Relaxed structures: P6/mmm TaB2(10-11) on Fddd TiSi2(010)

6 cells of TaB2(10-11) on 4 of TiSi2(010), with [10-1-2] along [001]; the film is strained by +3.3% and +0.0% in the plane and −0.6% along its normal. The learned potential PET-MAD placed the film on the substrate, for up to three pairs of terminations. DFT then relaxed up to 6 Å on each side of the interface, with the rest of the substrate held and the rest of the film rigid, and the same atoms of each slab alone.

The strained slab of P6/mmm TaB2(10-11) alone (72 B and 36 Ta atoms), relaxed in r2SCAN+rVV10:
108
Lattice="0 8.5082 0 -9.5545 0 0 0 0 24" pbc="T T F"
B -8.283 2.793 6.537
B -5.098 2.793 6.537
B -1.914 2.793 6.537
B -6.691 7.047 6.537
B -3.506 7.047 6.537
B -0.321 7.047 6.538
B -6.691 2.175 6.859
B -3.506 2.175 6.859
B -0.321 2.175 6.859
B -8.283 6.429 6.859
B -5.098 6.429 6.859
B -1.914 6.429 6.859
Ta -8.283 0.359 6.959
Ta -5.098 0.359 6.959
Ta -1.914 0.359 6.959
Ta -6.691 4.613 6.959
Ta -3.506 4.613 6.959
Ta -0.321 4.613 6.959
B -6.691 1.069 8.562
B -3.506 1.069 8.562
B -0.321 1.069 8.562
B -8.283 5.323 8.562
B -5.098 5.323 8.562
B -1.913 5.323 8.562
Ta -8.283 2.898 8.942
Ta -5.098 2.898 8.942
Ta -1.914 2.898 8.942
Ta -6.691 7.152 8.942
Ta -3.506 7.152 8.942
Ta -0.321 7.152 8.942
B -8.283 0.475 9.247
B -5.098 0.475 9.247
B -1.913 0.475 9.247
B -6.691 4.729 9.247
B -3.506 4.729 9.247
B -0.321 4.729 9.247
B -6.691 3.582 10.618
B -3.506 3.582 10.618
B -0.321 3.582 10.618
B -8.283 7.836 10.618
B -5.098 7.836 10.618
B -1.913 7.836 10.618
Ta -6.691 1.166 10.974
Ta -3.506 1.166 10.974
Ta -0.321 1.166 10.974
Ta -8.283 5.42 10.974
Ta -5.098 5.42 10.974
Ta -1.913 5.42 10.974
B -8.283 3.01 11.313
B -5.098 3.01 11.313
B -1.913 3.01 11.313
B -6.691 7.264 11.313
B -3.506 7.264 11.313
B -0.321 7.264 11.313
B -8.283 1.892 12.69
B -5.098 1.892 12.69
B -1.913 1.892 12.69
B -6.691 6.147 12.69
B -3.506 6.147 12.69
B -0.321 6.147 12.69
Ta -6.69 3.738 13.034
Ta -3.506 3.738 13.034
Ta -0.321 3.738 13.034
Ta -8.283 7.992 13.034
Ta -5.098 7.992 13.034
Ta -1.913 7.992 13.034
B -6.691 1.327 13.375
B -3.506 1.327 13.375
B -0.321 1.327 13.375
B -8.283 5.582 13.375
B -5.098 5.582 13.375
B -1.913 5.582 13.375
B -6.691 0.182 14.758
B -3.506 0.182 14.758
B -0.321 0.182 14.758
B -8.283 4.436 14.758
B -5.098 4.436 14.758
B -1.913 4.436 14.758
Ta -8.282 2.023 15.073
Ta -5.097 2.023 15.073
Ta -1.912 2.023 15.073
Ta -6.689 6.277 15.073
Ta -3.504 6.277 15.073
Ta -0.32 6.277 15.073
B -6.69 3.843 15.437
B -3.505 3.843 15.437
B -0.32 3.843 15.437
B -8.282 8.097 15.437
B -5.098 8.097 15.437
B -1.913 8.097 15.437
Ta -6.69 0.305 17.055
Ta -3.505 0.305 17.055
Ta -0.321 0.305 17.055
Ta -8.283 4.559 17.055
Ta -5.098 4.559 17.055
Ta -1.913 4.559 17.055
B -6.69 2.745 17.174
B -3.505 2.745 17.174
B -0.32 2.745 17.174
B -8.282 6.999 17.174
B -5.097 6.999 17.174
B -1.913 6.999 17.174
B -8.282 2.097 17.452
B -5.097 2.097 17.452
B -1.913 2.097 17.452
B -6.69 6.351 17.452
B -3.505 6.351 17.452
B -0.32 6.351 17.452
